Relaxed crystal structures

EuO(OH) (P21/m), relaxed in r2SCAN:
{"group": "P2_1/m", "cell": {"a": 6.097, "b": 3.742, "c": 4.362, "beta": 108.09}, "sites": [["Eu", "2e", 0.1909, 0.25, 0.327], ["O", "2e", 0.047, 0.25, 0.7626], ["O", "2e", 0.5629, 0.25, 0.7528], ["H", "2e", 0.5777, 0.25, 0.9791]]}

Eu3O4Br (P4/mmm), relaxed in r2SCAN:
{"group": "P4/mmm", "cell": {"a": 3.949, "c": 9.198}, "sites": [["Eu", "1a", 0, 0, 0], ["Eu", "2h", 0.5, 0.5, 0.2623], ["O", "4i", 0, 0.5, 0.1525], ["Br", "1b", 0, 0, 0.5]]}

Eu2YO4Br (R-3m), relaxed in r2SCAN:
{"group": "R-3m", "cell": {"a": 3.877, "c": 31.635}, "sites": [["Y", "3a", 0, 0, 0], ["Eu", "6c", 0, 0, 0.2412], ["O", "6c", 0, 0, 0.3082], ["O", "6c", 0, 0, 0.0803], ["Br", "3b", 0, 0, 0.5]]}

LaEu2O4Br (R-3m), relaxed in r2SCAN:
{"group": "R-3m", "cell": {"a": 3.942, "c": 32.537}, "sites": [["La", "3a", 0, 0, 0], ["Eu", "6c", 0, 0, 0.2386], ["O", "6c", 0, 0, 0.3043], ["O", "6c", 0, 0, 0.085], ["Br", "3b", 0, 0, 0.5]]}

Eu3O4Cl (I-4m2), relaxed in r2SCAN:
{"group": "I-4m2", "cell": {"a": 3.996, "c": 18.642}, "sites": [["Eu", "2a", 0, 0, 0], ["Eu", "4e", 0, 0, 0.3724], ["O", "4f", 0, 0.5, 0.0714], ["O", "4f", 0, 0.5, 0.921], ["Cl", "2c", 0, 0.5, 0.25]]}

Eu2PaO4Cl (P4/mmm), relaxed in r2SCAN:
{"group": "P4/mmm", "cell": {"a": 3.866, "c": 9.062}, "sites": [["Pa", "1a", 0, 0, 0], ["Eu", "2h", 0.5, 0.5, 0.2868], ["O", "4i", 0, 0.5, 0.1426], ["Cl", "1b", 0, 0, 0.5]]}

Eu2PaO4Cl (P4/mmm), relaxed in HSE06:
{"group": "P4/mmm", "cell": {"a": 3.843, "c": 9.249}, "sites": [["Pa", "1a", 0, 0, 0], ["Eu", "2h", 0.5, 0.5, 0.2846], ["O", "4i", 0, 0.5, 0.1371], ["Cl", "1b", 0, 0, 0.5]]}

Eu2ThO4Se (P4/mmm), relaxed in r2SCAN:
{"group": "P4/mmm", "cell": {"a": 3.92, "c": 9.124}, "sites": [["Th", "1a", 0, 0, 0], ["Eu", "2h", 0.5, 0.5, 0.2832], ["O", "4i", 0, 0.5, 0.1538], ["Se", "1b", 0, 0, 0.5]]}

Eu2O2(CO3) (C2), relaxed in r2SCAN:
{"group": "C2", "cell": {"a": 5.599, "b": 5.328, "c": 7.749, "beta": 116.03}, "sites": [["Eu", "4c", 0.1354, 0.5, 0.3265], ["O", "2b", 0, 0.2429, 0.5], ["O", "2b", 0, 0.7516, 0.5], ["C", "2a", 0, 0.0516, 0], ["O", "2a", 0, 0.2959, 0], ["O", "4c", 0.1172, 0.9347, 0.1602]]}
